Relaxed structures from a DFT study of these cases:
- the etch reaction 1/2 Sc2O3(s) + 3 Hacac(g) → Sc(acac)3(g) + 1.5 H2O(g) of bulk Sc2O3 (Ia-3)
- a top Sc atom (originally bonded to 5 O) carrying 3 acac (the surface has 3 H on its O atoms) on bare bixbyite Sc2O3(111)
- a top Sc atom (originally bonded to 5 O) carrying 2 acac (the surface has 2 H on its O atoms) on bare bixbyite Sc2O3(111)
- the reaction Sc* + 3 Hacac(g) → Sc vacancy holding 3 H + Sc(acac)3(g) at a top Sc atom (originally bonded to 5 O) on bare bixbyite Sc2O3(111)
- the reaction Sc(acac)2* + Hacac(g) → Sc(acac)3* + H* (on O) at a top Sc atom (originally bonded to 5 O) on bare bixbyite Sc2O3(111)
- the reaction Sc(acac)3* + 3 H* (on O) → Sc vacancy holding 3 H + Sc(acac)3(g) at a top Sc atom (originally bonded to 5 O) on bare bixbyite Sc2O3(111)

They can include metastable forms and reference structures, such as a clean host or a free molecule. Learned potentials proposed many of the starting structures, and made any amorphous part.

A slab (C15H24O78Sc48), relaxed in r2SCAN+rVV10 with the first 34 atoms held:
165
Lattice="13.8763 0 0 6.9381 12.0172 0 0 0 27.5" pbc="T T F"
O 6.898 2.085 6
O 8.621 4.931 6
O 5.295 5.001 6
O 10.243 1.831 6.31
O 3.403 2.231 6.31
O 7.169 7.955 6.31
O 14.059 1.939 6.417
O 8.526 10.889 6.417
O 19.044 11.206 6.417
O 15.714 4.765 6.463
O 10.146 8.044 6.463
O 15.769 11.226 6.463
Sc 6.938 4.006 6.726
Sc 1.949 0.896 6.787
Sc 12.126 1.24 6.786
Sc 6.74 9.881 6.786
Sc 5.207 1.409 6.898
Sc 10.053 3.804 6.898
Sc 5.555 6.804 6.898
Sc 8.414 1.132 7.011
Sc 13.979 3.92 7.026
Sc 3.711 4.165 7.011
Sc 8.689 6.721 7.011
Sc 10.282 9.968 7.026
Sc 17.368 10.146 7.026
O 13.538 6.071 7.293
Sc 15.597 6.64 7.262
Sc 11.828 7.207 7.261
O 15.726 8.689 7.293
O 12.365 9.275 7.293
Sc 14.204 10.188 7.261
O 12.027 3.328 7.557
O 18.856 8.752 7.557
O 10.745 11.954 7.557
O 6.598 0.08 7.739
O 10.51 5.678 7.731
O 3.709 6.259 7.74
O 5.371 3.081 7.999
O 8.525 3.113 8.002
O 6.92 5.821 7.995
O 12.216 0.883 8.793
O 1.583 0.991 8.788
O 7.04 10.116 8.779
O 14.197 3.922 9.037
O 10.181 9.761 9.039
O 17.224 10.336 9.048
O 8.824 0.714 9.209
O 3.153 4.022 9.189
O 8.845 7.274 9.184
O 15.418 6.771 9.283
O 12.051 7.294 9.285
O 14.177 9.965 9.278
Sc 12.366 2.861 9.575
Sc 13.58 5.855 9.623
Sc 15.893 8.816 9.597
Sc 19.061 9.305 9.588
Sc 12.186 9.368 9.589
Sc 10.182 11.882 9.573
Sc 6.953 0.009 9.77
Sc 3.469 5.997 9.76
Sc 10.409 6.011 9.753
Sc 20.762 11.982 9.833
Sc 7.265 6.141 9.931
Sc 8.652 2.638 9.959
Sc 1.74 2.724 9.963
Sc 4.92 3.206 9.955
Sc 8.433 9.126 9.983
Sc 10.657 0.117 10.113
O 6.635 2.05 10.286
O 8.782 4.733 10.28
O 5.404 5.248 10.298
O 11.977 4.754 10.379
O 17.654 7.979 10.372
O 11.991 11.299 10.373
O 3.565 1.712 10.563
O 10.638 2.264 10.56
O 6.616 8.065 10.55
O 19.25 10.978 10.721
O 13.771 1.838 10.822
O 8.61 11.122 10.779
O 13.955 6.105 11.628
O 12.316 8.909 11.565
O 15.437 8.955 11.577
O 17.123 5.753 11.843
O 10.325 6.379 11.802
O 14.166 11.939 11.847
O 15.685 3.324 11.899
O 9.929 0.136 12.017
O 8.807 8.709 11.999
Sc 6.595 1.841 12.298
O 8.408 2.803 12.275
O 5.12 3.354 12.274
Sc 8.994 4.813 12.29
Sc 5.234 5.376 12.306
O 7.291 5.96 12.322
Sc 12.075 5.358 12.463
Sc 17.121 7.821 12.462
Sc 6.889 8.004 12.542
Sc 12.405 10.913 12.527
Sc 3.443 2.008 12.615
Sc 10.425 2.033 12.616
Sc 10.781 8.225 12.65
Sc 15.594 10.679 12.676
Sc 14.213 2.125 12.801
Sc 15.39 5.211 12.782
Sc 13.906 8.028 12.82
H 18.096 10.36 12.783
Sc 8.806 10.766 12.772
O 1.839 0.779 13.044
O 5.003 0.823 13.112
O 10.673 4.049 13.087
O 5.11 7.264 13.114
O 17.448 9.751 13.169
O 10.62 10.177 13.294
O 12.312 1.619 13.377
O 13.647 4.167 13.512
O 12.201 7.098 13.565
O 15.573 7.064 13.599
O 7.107 9.832 13.639
O 13.909 9.939 13.586
H 6.379 10.254 14.112
O 2.628 3.471 14.305
H 13.248 4.038 14.394
H 7.655 2.123 14.707
O 10.024 1.515 14.838
H 6.965 0.463 14.948
C 9.12 0.661 15.19
C 7.714 1.189 15.273
Sc 12.131 1.423 15.29
O 14.282 1.688 15.265
H 5.074 3.745 15.338
O 18.683 11.371 15.394
C 3.023 3.224 15.492
H 18.55 8.842 15.541
C 16.309 11.352 15.503
H 11.685 6.011 15.56
C 17.6 10.746 15.578
H 16.783 8.759 15.741
H 15.456 10.727 15.74
O 12.228 3.48 15.799
H 4.02 5.074 15.813
C 4.216 4.009 15.966
C 17.684 9.314 16.001
C 1.279 1.523 16.182
H 7.491 1.439 16.315
C 2.464 2.257 16.338
C 11.826 5.666 16.588
C 11.65 4.185 16.688
H 7.798 11.524 16.671
H 12.864 5.909 16.84
H 4.47 3.828 17.008
H 17.808 9.296 17.09
C 0.961 0.461 17.196
O 11.495 1.369 17.35
H 3.01 2.059 17.25
H 11.171 6.209 17.267
H 13.87 0.67 17.663
C 10.924 3.628 17.752
H 1.723 0.365 17.966
C 10.918 2.26 18.049
H 10.435 4.303 18.44
H 9.508 0.996 19.012
C 10.223 1.774 19.29
H 9.711 2.569 19.828
H 10.956 1.305 19.949

A slab (C15H24O78Sc48), relaxed in r2SCAN+rVV10 with the first 34 atoms held:
165
Lattice="13.8763 0 0 6.9381 12.0172 0 0 0 27.5" pbc="T T F"
O 6.898 2.085 6
O 8.621 4.931 6
O 5.295 5.001 6
O 10.243 1.831 6.31
O 3.403 2.231 6.31
O 7.169 7.955 6.31
O 14.059 1.939 6.417
O 8.526 10.889 6.417
O 19.044 11.206 6.417
O 15.714 4.765 6.463
O 10.146 8.044 6.463
O 15.769 11.226 6.463
Sc 6.938 4.006 6.726
Sc 1.949 0.896 6.787
Sc 12.126 1.24 6.786
Sc 6.74 9.881 6.786
Sc 5.207 1.409 6.898
Sc 10.053 3.804 6.898
Sc 5.555 6.804 6.898
Sc 8.414 1.132 7.011
Sc 13.979 3.92 7.026
Sc 3.711 4.165 7.011
Sc 8.689 6.721 7.011
Sc 10.282 9.968 7.026
Sc 17.368 10.146 7.026
O 13.538 6.071 7.293
Sc 15.597 6.64 7.262
Sc 11.828 7.207 7.261
O 15.726 8.689 7.293
O 12.365 9.275 7.293
Sc 14.204 10.188 7.261
O 12.027 3.328 7.557
O 18.856 8.752 7.557
O 10.745 11.954 7.557
O 6.595 0.078 7.736
O 10.514 5.679 7.723
O 3.711 6.251 7.747
O 5.378 3.074 8.012
O 8.524 3.108 8.005
O 6.912 5.816 7.992
O 12.221 0.892 8.796
O 1.585 1.018 8.791
O 7.041 10.127 8.775
O 14.218 3.923 9.042
O 10.168 9.757 9.027
O 17.218 10.334 9.05
O 8.826 0.711 9.215
O 3.163 4.015 9.223
O 8.837 7.273 9.172
O 15.42 6.781 9.284
O 12.031 7.306 9.269
O 14.164 9.954 9.276
Sc 10.156 11.868 9.542
Sc 12.37 2.868 9.587
Sc 13.553 5.864 9.556
Sc 19.053 9.305 9.591
Sc 12.179 9.364 9.557
Sc 15.886 8.841 9.655
Sc 6.962 0.007 9.769
Sc 3.474 6.004 9.777
Sc 10.403 6.007 9.754
Sc 20.76 11.99 9.837
Sc 7.258 6.136 9.926
Sc 8.652 2.631 9.979
Sc 1.754 2.724 10
Sc 4.958 3.188 9.97
Sc 8.423 9.119 9.977
Sc 10.67 0.112 10.115
O 8.774 4.735 10.261
O 11.978 4.758 10.349
O 5.41 5.217 10.317
O 11.96 11.292 10.346
O 6.648 2.013 10.354
O 17.633 7.996 10.414
O 3.582 1.676 10.527
O 6.605 8.057 10.531
O 10.649 2.247 10.587
O 19.258 10.984 10.696
O 13.797 1.874 10.829
O 8.608 11.133 10.785
O 13.905 6.229 11.521
O 12.326 8.922 11.545
O 15.459 9.073 11.668
O 17.12 5.747 11.847
O 10.311 6.381 11.788
O 14.129 11.81 11.812
O 9.939 0.115 12.019
O 1.968 3.266 12.037
O 8.804 8.706 11.971
O 8.43 2.811 12.233
Sc 8.99 4.823 12.266
Sc 5.214 5.352 12.321
O 7.275 5.956 12.32
Sc 6.678 1.745 12.418
O 5.133 3.31 12.37
Sc 12.321 10.913 12.404
Sc 3.464 1.894 12.522
Sc 12.121 5.301 12.49
Sc 17.074 7.812 12.53
Sc 6.88 7.985 12.526
Sc 15.251 5.202 12.629
Sc 10.779 8.199 12.625
Sc 10.409 2.051 12.652
Sc 13.898 7.956 12.725
Sc 14.116 2.18 12.836
Sc 8.792 10.764 12.781
Sc 15.669 10.84 12.817
O 10.668 4.042 13.018
O 5.002 0.741 13.096
O 1.832 0.776 13.112
O 5.092 7.279 13.102
O 13.647 4.123 13.226
O 10.615 10.16 13.283
O 12.253 1.427 13.365
O 15.474 6.983 13.546
O 12.216 7.11 13.539
O 17.086 9.552 13.665
O 7.159 9.757 13.66
O 13.806 9.919 13.746
O 7.895 0.745 14.208
H 17.79 9.921 14.2
H 6.526 10.177 14.254
H 8.206 3.513 14.635
H 13.639 9.883 14.692
O 10.378 2.331 15.113
H 2.302 3.145 15.13
H 9.166 4.943 15.093
Sc 12.098 0.994 15.236
O 14.116 1.797 15.238
O 17.336 11.718 15.248
C 7.574 0.577 15.428
H 5.459 0.67 15.359
H 3.384 1.748 15.471
C 8.727 4.007 15.457
H 6.225 2.224 15.583
C 1.296 1.387 15.815
C 2.494 2.296 15.787
C 6.274 1.174 15.888
C 9.857 3.138 15.94
O 20.109 11.302 15.864
C 16.593 11.447 16.247
H 8.03 4.255 16.257
H 7.584 9.082 16.268
C 7.369 11.178 16.436
C 15.26 11.856 16.363
C 1.407 0.157 16.475
H 2.688 2.685 16.791
H 6.137 1.106 16.966
H 17.61 9.737 16.969
H 9.288 11.944 16.951
C 7.641 9.84 17.053
O 12.031 1.708 17.215
C 10.282 3.288 17.268
H 14.784 11.67 17.317
C 17.219 10.674 17.373
H 8.614 9.789 17.538
C 11.336 2.572 17.837
H 6.854 9.614 17.776
H 18.074 11.232 17.763
H 9.758 4.004 17.886
H 16.517 10.46 18.177
C 11.708 2.802 19.274
H 12.748 3.131 19.321
H 11.652 1.854 19.813
H 11.071 3.537 19.761

A slab (C15H24O78Sc48), relaxed in r2SCAN+rVV10 with the first 34 atoms held:
165
Lattice="13.8763 0 0 6.9381 12.0172 0 0 0 27.5" pbc="T T F"
O 6.898 2.085 6
O 8.621 4.931 6
O 5.295 5.001 6
O 10.243 1.831 6.31
O 3.403 2.231 6.31
O 7.169 7.955 6.31
O 14.059 1.939 6.417
O 8.526 10.889 6.417
O 19.044 11.206 6.417
O 15.714 4.765 6.463
O 10.146 8.044 6.463
O 15.769 11.226 6.463
Sc 6.938 4.006 6.726
Sc 1.949 0.896 6.787
Sc 12.126 1.24 6.786
Sc 6.74 9.881 6.786
Sc 5.207 1.409 6.898
Sc 10.053 3.804 6.898
Sc 5.555 6.804 6.898
Sc 8.414 1.132 7.011
Sc 13.979 3.92 7.026
Sc 3.711 4.165 7.011
Sc 8.689 6.721 7.011
Sc 10.282 9.968 7.026
Sc 17.368 10.146 7.026
O 13.538 6.071 7.293
Sc 15.597 6.64 7.262
Sc 11.828 7.207 7.261
O 15.726 8.689 7.293
O 12.365 9.275 7.293
Sc 14.204 10.188 7.261
O 12.027 3.328 7.557
O 18.856 8.752 7.557
O 10.745 11.954 7.557
O 6.597 0.082 7.746
O 10.51 5.678 7.721
O 3.709 6.252 7.743
O 5.367 3.083 8.002
O 8.527 3.11 8.006
O 6.916 5.814 7.991
O 12.231 0.893 8.794
O 1.593 1.026 8.795
O 7.051 10.12 8.773
O 14.208 3.915 9.047
O 10.171 9.756 9.029
O 17.225 10.334 9.049
O 8.824 0.711 9.215
O 3.147 4.023 9.226
O 8.839 7.271 9.176
O 15.417 6.778 9.288
O 12.035 7.296 9.267
O 14.172 9.959 9.286
Sc 10.182 11.866 9.55
Sc 12.357 2.859 9.579
Sc 13.557 5.861 9.567
Sc 19.052 9.31 9.584
Sc 12.18 9.368 9.576
Sc 10.399 6.009 9.743
Sc 15.895 8.836 9.654
Sc 6.962 0.005 9.792
Sc 17.351 6.023 9.769
Sc 20.762 11.983 9.814
Sc 7.262 6.127 9.928
Sc 8.663 2.625 9.97
Sc 1.748 2.727 10.002
Sc 4.937 3.212 9.958
Sc 8.429 9.118 9.978
Sc 10.652 0.101 10.145
O 6.639 2.055 10.321
O 8.778 4.724 10.272
O 11.963 4.755 10.346
O 5.4 5.239 10.303
O 17.66 7.992 10.4
O 11.982 11.298 10.355
O 3.575 1.688 10.539
O 6.611 8.054 10.515
O 10.647 2.246 10.583
O 19.272 10.987 10.699
O 13.797 1.862 10.842
O 8.618 11.124 10.767
O 12.265 8.893 11.536
O 13.898 6.15 11.551
O 15.501 9.005 11.644
O 17.112 5.77 11.846
O 10.306 6.384 11.784
O 14.147 11.936 11.857
O 9.941 0.106 12.026
O 8.787 8.692 12.013
O 1.912 3.28 12.073
Sc 6.624 1.827 12.348
O 8.418 2.798 12.289
O 5.083 3.339 12.309
Sc 8.983 4.806 12.278
Sc 5.22 5.375 12.31
O 7.271 5.95 12.296
Sc 12.046 5.368 12.435
Sc 3.483 1.897 12.53
Sc 17.08 7.847 12.546
Sc 6.852 8.011 12.493
Sc 12.382 10.889 12.503
Sc 15.305 5.271 12.641
Sc 10.411 1.994 12.662
Sc 10.759 8.221 12.659
Sc 8.761 10.757 12.748
Sc 14.175 2.091 12.816
Sc 13.874 8.05 12.798
Sc 15.576 10.756 12.861
O 10.678 4.055 13.042
O 1.828 0.767 13.064
O 5.096 7.272 13.115
O 5.024 0.794 13.154
H 6.087 10.508 13.248
O 6.886 9.967 13.314
O 10.58 10.179 13.298
O 12.293 1.613 13.439
O 13.674 4.159 13.447
O 13.78 9.886 13.547
O 15.493 7.002 13.578
O 12.178 7.084 13.558
O 17.161 9.605 13.641
H 13.257 4.085 14.34
H 17.755 9.929 14.32
O 15.435 11.889 14.661
O 10.074 1.973 14.94
H 3.313 0.587 15.341
H 9.766 4.48 15.259
C 7.701 0.448 15.436
Sc 12.116 1.613 15.395
O 14.269 1.667 15.377
H 12.597 11.942 15.393
C 9.055 2.505 15.539
H 2.769 2.268 15.614
H 5.809 9.018 15.641
O 19.389 11.603 15.732
C 1.23 0.802 15.814
C 7.876 1.822 15.771
O 12.505 3.683 15.758
H 12.568 6.294 15.78
C 2.664 1.232 15.939
C 9.227 3.911 16.022
H 13.647 10.651 15.963
C 13.473 11.722 16.015
C 6.545 10.959 16.097
H 14.173 5.749 16.177
C 7.832 11.515 16.187
H 8.275 4.377 16.277
H 7.111 2.311 16.361
C 6.328 9.521 16.46
H 8.635 10.876 16.532
C 13.151 5.801 16.566
H 7.259 9 16.679
C 12.637 4.416 16.796
H 9.865 3.914 16.911
H 6.32 0.037 17.031
H 2.99 1.159 16.98
H 5.674 9.475 17.335
O 11.678 1.772 17.489
H 13.15 6.401 17.474
C 12.312 3.972 18.081
C 11.829 2.682 18.358
H 12.423 4.666 18.903
H 10.386 2.04 19.776
C 11.441 2.324 19.765
H 12.006 1.443 20.077
H 11.607 3.135 20.47

A slab (C15H24O78Sc48), relaxed in r2SCAN+rVV10 with the first 34 atoms held:
165
Lattice="13.8763 0 0 6.9381 12.0172 0 0 0 27.5" pbc="T T F"
O 6.898 2.085 6
O 8.621 4.931 6
O 5.295 5.001 6
O 10.243 1.831 6.31
O 3.403 2.231 6.31
O 7.169 7.955 6.31
O 14.059 1.939 6.417
O 8.526 10.889 6.417
O 19.044 11.206 6.417
O 15.714 4.765 6.463
O 10.146 8.044 6.463
O 15.769 11.226 6.463
Sc 6.938 4.006 6.726
Sc 1.949 0.896 6.787
Sc 12.126 1.24 6.786
Sc 6.74 9.881 6.786
Sc 5.207 1.409 6.898
Sc 10.053 3.804 6.898
Sc 5.555 6.804 6.898
Sc 8.414 1.132 7.011
Sc 13.979 3.92 7.026
Sc 3.711 4.165 7.011
Sc 8.689 6.721 7.011
Sc 10.282 9.968 7.026
Sc 17.368 10.146 7.026
O 13.538 6.071 7.293
Sc 15.597 6.64 7.262
Sc 11.828 7.207 7.261
O 15.726 8.689 7.293
O 12.365 9.275 7.293
Sc 14.204 10.188 7.261
O 12.027 3.328 7.557
O 18.856 8.752 7.557
O 10.745 11.954 7.557
O 6.593 0.075 7.732
O 10.508 5.678 7.74
O 3.706 6.267 7.744
O 5.382 3.074 8.008
O 8.527 3.109 8.003
O 6.915 5.834 8.007
O 12.229 0.86 8.792
O 1.595 1.026 8.773
O 7.017 10.154 8.774
O 14.22 3.947 9.03
O 10.164 9.761 9.028
O 17.249 10.332 9.042
O 8.816 0.713 9.196
O 3.176 4.034 9.2
O 8.847 7.284 9.21
O 15.407 6.792 9.292
O 12.03 7.299 9.277
O 14.158 9.955 9.28
Sc 19.06 9.229 9.545
Sc 10.175 11.87 9.545
Sc 12.375 2.882 9.577
Sc 13.545 5.868 9.574
Sc 12.165 9.352 9.577
Sc 15.874 8.842 9.657
Sc 0.03 0.036 9.763
Sc 6.94 0.007 9.77
Sc 10.394 6.005 9.783
Sc 17.344 6.011 9.783
Sc 10.613 0.138 10.037
Sc 8.645 2.648 9.992
Sc 1.78 2.76 9.982
Sc 4.972 3.212 9.973
Sc 7.258 6.167 9.985
Sc 8.408 9.133 10.006
O 6.646 2.014 10.342
O 8.785 4.727 10.28
O 5.393 5.249 10.303
O 11.973 4.74 10.378
O 17.626 8.011 10.408
O 11.957 11.288 10.35
O 3.594 1.695 10.509
O 6.6 8.092 10.541
O 10.658 2.222 10.568
O 13.839 1.908 10.743
O 19.267 10.979 10.734
O 8.607 11.174 10.76
O 13.874 6.215 11.55
O 12.271 8.908 11.57
O 15.437 9.062 11.667
H 19.622 10.756 11.652
O 17.1 5.78 11.847
O 10.303 6.33 11.846
O 14.104 11.808 11.806
O 9.93 0.035 11.915
O 1.972 3.311 11.986
O 8.784 8.756 11.992
O 8.456 2.772 12.196
O 5.143 3.336 12.34
Sc 8.975 4.778 12.302
Sc 5.236 5.397 12.317
O 7.259 5.942 12.267
Sc 6.689 1.747 12.408
Sc 12.276 10.919 12.422
Sc 3.474 1.925 12.509
Sc 17.046 7.825 12.543
Sc 10.514 1.909 12.612
Sc 15.247 5.214 12.639
Sc 12.086 5.262 12.552
Sc 13.849 7.945 12.741
Sc 6.85 8.137 12.658
Sc 10.713 8.195 12.684
Sc 14.116 2.188 12.766
Sc 8.702 10.795 12.798
Sc 15.629 10.832 12.794
O 6.633 10.294 12.883
O 12.392 1.102 12.96
O 5 0.764 13.101
O 1.814 0.852 13.052
O 10.67 3.91 13.108
O 5.061 7.314 13.105
O 13.656 4.105 13.276
O 10.583 10.174 13.292
O 15.45 6.994 13.568
O 12.19 7.093 13.573
O 17.02 9.59 13.711
O 13.77 9.927 13.747
O 8.076 0.786 14.109
Sc 19.787 11.618 14.222
H 17.704 9.737 14.377
O 7.765 8.033 14.573
H 13.587 9.897 14.69
O 10.785 0.253 14.886
O 7.95 11.047 15.016
O 13.644 1.403 15.182
H 5.842 1.098 15.4
C 7.98 1.058 15.356
H 6.602 2.679 15.369
O 19.272 9.854 15.386
H 10.47 10.447 15.507
H 8.417 5.711 15.75
C 7.487 7.632 15.741
C 6.681 1.673 15.801
H 14.337 3.769 15.76
C 8.7 11.505 15.941
C 10.324 0.496 16.041
C 14.53 1.674 16.061
H 9.476 7.024 16.22
H 17.165 8.327 16.203
C 5.325 8.89 16.206
C 8.989 0.859 16.3
C 8.459 6.639 16.329
C 9.829 10.628 16.378
C 1.596 0.753 16.519
C 6.348 7.967 16.491
C 14.509 3.077 16.589
H 9.426 9.66 16.683
H 6.607 1.767 16.883
C 17.888 8.724 16.925
H 15.414 3.335 17.137
H 18.931 11.673 17.101
C 11.281 0.477 17.204
H 11.854 1.407 17.181
H 10.403 11.064 17.194
H 2.291 1.062 17.287
H 8.744 1.092 17.328
H 13.652 3.191 17.26
H 17.506 9.692 17.255
H 8.263 6.41 17.375
H 6.188 7.363 17.375
H 17.949 8.037 17.767
H 10.771 0.404 18.163

A slab (C15H24O78Sc48), relaxed in r2SCAN+rVV10 with the first 34 atoms held:
165
Lattice="13.8763 0 0 6.9381 12.0172 0 0 0 27.5" pbc="T T F"
O 6.898 2.085 6
O 8.621 4.931 6
O 5.295 5.001 6
O 10.243 1.831 6.31
O 3.403 2.231 6.31
O 7.169 7.955 6.31
O 14.059 1.939 6.417
O 8.526 10.889 6.417
O 19.044 11.206 6.417
O 15.714 4.765 6.463
O 10.146 8.044 6.463
O 15.769 11.226 6.463
Sc 6.938 4.006 6.726
Sc 1.949 0.896 6.787
Sc 12.126 1.24 6.786
Sc 6.74 9.881 6.786
Sc 5.207 1.409 6.898
Sc 10.053 3.804 6.898
Sc 5.555 6.804 6.898
Sc 8.414 1.132 7.011
Sc 13.979 3.92 7.026
Sc 3.711 4.165 7.011
Sc 8.689 6.721 7.011
Sc 10.282 9.968 7.026
Sc 17.368 10.146 7.026
O 13.538 6.071 7.293
Sc 15.597 6.64 7.262
Sc 11.828 7.207 7.261
O 15.726 8.689 7.293
O 12.365 9.275 7.293
Sc 14.204 10.188 7.261
O 12.027 3.328 7.557
O 18.856 8.752 7.557
O 10.745 11.954 7.557
O 6.593 0.073 7.72
O 10.513 5.676 7.724
O 3.709 6.251 7.747
O 5.373 3.071 8.005
O 8.522 3.121 8.001
O 6.906 5.815 7.989
O 12.216 0.885 8.798
O 1.584 1.022 8.782
O 7.046 10.131 8.771
O 14.202 3.922 9.044
O 10.166 9.761 9.029
O 17.247 10.33 9.049
O 8.816 0.719 9.215
O 3.146 4.009 9.209
O 8.832 7.276 9.174
O 15.415 6.785 9.29
O 12.036 7.301 9.271
O 14.168 9.952 9.291
Sc 10.183 11.866 9.544
Sc 12.341 2.877 9.589
Sc 13.548 5.872 9.579
Sc 15.897 8.851 9.637
Sc 19.075 9.279 9.597
Sc 12.171 9.359 9.597
Sc 6.934 0.029 9.746
Sc 3.485 5.991 9.763
Sc 10.385 6.004 9.761
Sc 20.775 12.009 9.779
Sc 7.221 6.11 9.942
Sc 1.756 2.735 9.984
Sc 8.63 2.686 9.983
Sc 4.951 3.178 9.972
Sc 8.423 9.113 9.96
Sc 10.647 0.112 10.102
O 6.642 2.027 10.336
O 8.775 4.778 10.297
O 5.36 5.193 10.301
O 11.974 4.742 10.372
O 17.639 7.977 10.368
O 11.963 11.288 10.355
O 3.557 1.666 10.545
O 6.646 8.059 10.541
O 10.608 2.221 10.605
O 19.312 10.976 10.734
O 13.792 1.878 10.811
O 8.607 11.171 10.779
O 13.893 6.231 11.55
O 12.25 8.902 11.583
O 15.59 9.112 11.698
O 10.354 6.387 11.78
O 14.123 11.882 11.77
O 17.141 5.831 11.896
O 1.963 3.31 12.016
O 8.805 8.755 11.986
O 16.983 12.002 12.008
O 8.39 2.914 12.166
O 7.115 5.92 12.217
H 6.104 10.564 12.165
O 5.105 3.282 12.275
Sc 6.709 1.758 12.428
Sc 9.002 4.905 12.387
Sc 5.177 5.245 12.389
Sc 17.003 7.816 12.448
Sc 3.472 1.891 12.539
Sc 12.106 5.287 12.507
Sc 7.082 7.909 12.544
Sc 12.327 10.89 12.52
Sc 10.228 1.976 12.651
Sc 15.233 5.244 12.66
Sc 10.734 8.184 12.722
Sc 8.723 10.843 12.738
Sc 14.115 2.227 12.764
Sc 13.843 8.07 12.807
Sc 15.483 10.942 12.829
O 6.613 10.25 12.985
O 5.032 0.79 13.138
O 10.651 3.965 13.074
O 5.061 7.982 13.056
O 1.762 0.851 13.179
O 13.662 4.127 13.296
O 10.528 10.203 13.289
H 12.233 0.518 13.399
O 12.212 1.484 13.355
O 15.475 7.039 13.567
O 12.208 7.088 13.589
O 13.802 9.963 13.595
O 8.425 0.889 13.924
O 8.93 6.393 14.121
Sc 19.197 9.362 14.435
O 17.009 9.639 14.357
O 4.845 5.525 14.491
O 7.322 8.58 14.752
H 8.276 0.89 14.873
H 2.763 3.788 14.907
H 4.361 3.068 15.164
C 9.386 6.545 15.291
O 19.033 11.273 15.337
H 10.159 4.553 15.432
C 4.254 5.175 15.546
H 11.346 5.839 15.509
H 14.465 9.32 15.478
C 16.494 9.886 15.541
C 3.644 3.791 15.563
H 15.574 7.993 15.728
C 10.346 5.542 15.849
C 8.072 8.596 15.804
H 11.53 1.746 15.885
O 4.918 8.112 16.035
C 15.38 9.029 16.014
C 9.059 7.67 16.084
C 18.095 11.706 16.069
H 7.888 10.672 16.251
C 16.922 10.963 16.313
H 3.315 3.472 16.55
C 11.364 1.03 16.698
C 4.118 5.966 16.704
C 7.809 9.712 16.771
H 10.335 5.531 16.938
C 4.467 7.308 16.906
H 9.589 7.785 17.019
H 15.228 9.136 17.087
H 6.783 9.637 17.142
H 16.305 11.243 17.158
H 12.279 1.022 17.293
H 10.522 1.345 17.312
H 3.666 5.474 17.555
H 8.5 9.702 17.611
H 17.657 8.84 18.219
C 18.177 7.883 18.29
H 5.293 8.087 18.703
H 17.647 7.218 18.967

A slab (H3O72Sc47), relaxed in r2SCAN+rVV10 with the first 34 atoms held:
122
Lattice="13.8763 0 0 6.9381 12.0172 0 0 0 27.5" pbc="T T F"
O 6.898 2.085 6
O 8.621 4.931 6
O 5.295 5.001 6
O 10.243 1.831 6.31
O 3.403 2.231 6.31
O 7.169 7.955 6.31
O 14.059 1.939 6.417
O 8.526 10.889 6.417
O 19.044 11.206 6.417
O 15.714 4.765 6.463
O 10.146 8.044 6.463
O 15.769 11.226 6.463
Sc 6.938 4.006 6.726
Sc 1.949 0.896 6.787
Sc 12.126 1.24 6.786
Sc 6.74 9.881 6.786
Sc 5.207 1.409 6.898
Sc 10.053 3.804 6.898
Sc 5.555 6.804 6.898
Sc 8.414 1.132 7.011
Sc 13.979 3.92 7.026
Sc 3.711 4.165 7.011
Sc 8.689 6.721 7.011
Sc 10.282 9.968 7.026
Sc 17.368 10.146 7.026
O 13.538 6.071 7.293
Sc 15.597 6.64 7.262
Sc 11.828 7.207 7.261
O 15.726 8.689 7.293
O 12.365 9.275 7.293
Sc 14.204 10.188 7.261
O 12.027 3.328 7.557
O 18.856 8.752 7.557
O 10.745 11.954 7.557
O 6.601 0.082 7.739
O 10.505 5.675 7.736
O 3.708 6.258 7.736
O 5.371 3.083 7.997
O 8.522 3.109 8
O 6.921 5.818 7.993
O 12.211 0.88 8.799
O 1.587 1.01 8.785
O 7.045 10.126 8.781
O 14.209 3.925 9.041
O 10.171 9.757 9.037
O 17.237 10.342 9.052
O 8.828 0.711 9.22
O 3.151 4.019 9.196
O 8.841 7.273 9.196
O 15.415 6.772 9.279
O 12.029 7.298 9.275
O 14.178 9.96 9.282
Sc 12.374 2.882 9.567
Sc 13.546 5.87 9.595
Sc 15.897 8.814 9.608
Sc 19.054 9.305 9.584
Sc 12.183 9.364 9.598
Sc 10.19 11.863 9.551
Sc 6.95 0.001 9.78
Sc 10.407 6.004 9.777
Sc 17.344 6.013 9.769
Sc 20.772 11.995 9.799
Sc 7.262 6.129 9.939
Sc 8.634 2.637 9.95
Sc 1.76 2.728 9.981
Sc 4.923 3.215 9.954
Sc 8.434 9.117 9.999
Sc 10.652 0.106 10.133
O 6.633 2.057 10.288
O 8.775 4.718 10.29
O 5.395 5.242 10.293
O 11.964 4.739 10.367
O 17.656 7.989 10.375
O 11.989 11.297 10.357
O 3.574 1.676 10.527
O 6.607 8.065 10.522
O 10.636 2.252 10.562
O 19.279 10.994 10.749
O 13.799 1.872 10.796
O 8.615 11.147 10.782
O 13.873 6.214 11.554
O 12.282 8.91 11.564
O 15.481 8.981 11.592
O 17.098 5.754 11.829
O 10.3 6.355 11.821
O 14.166 11.942 11.838
O 1.957 3.279 12.002
O 8.781 8.691 12.029
O 9.949 0.118 12.063
Sc 6.59 1.835 12.304
O 8.406 2.776 12.295
O 5.075 3.337 12.278
Sc 8.979 4.825 12.305
Sc 5.199 5.375 12.302
O 7.258 5.95 12.29
Sc 3.455 1.888 12.535
Sc 12.104 5.302 12.549
Sc 17.057 7.799 12.528
Sc 6.842 8.025 12.499
H 6.133 10.493 12.454
Sc 12.39 10.897 12.54
Sc 10.405 2.055 12.554
Sc 15.234 5.226 12.647
Sc 10.758 8.213 12.667
Sc 15.577 10.663 12.7
Sc 14.141 2.206 12.76
Sc 13.859 8.028 12.842
Sc 8.742 10.807 12.756
O 5.026 0.801 13.112
O 10.64 3.997 13.106
O 5.078 7.279 13.086
O 6.756 10.082 13.095
H 12.219 0.42 13.177
O 1.781 0.828 13.151
O 12.27 1.378 13.294
O 13.644 4.092 13.256
O 10.57 10.194 13.261
O 15.484 6.997 13.555
O 12.182 7.094 13.567
O 17.141 9.615 13.593
O 13.877 9.944 13.565
H 17.964 9.892 14
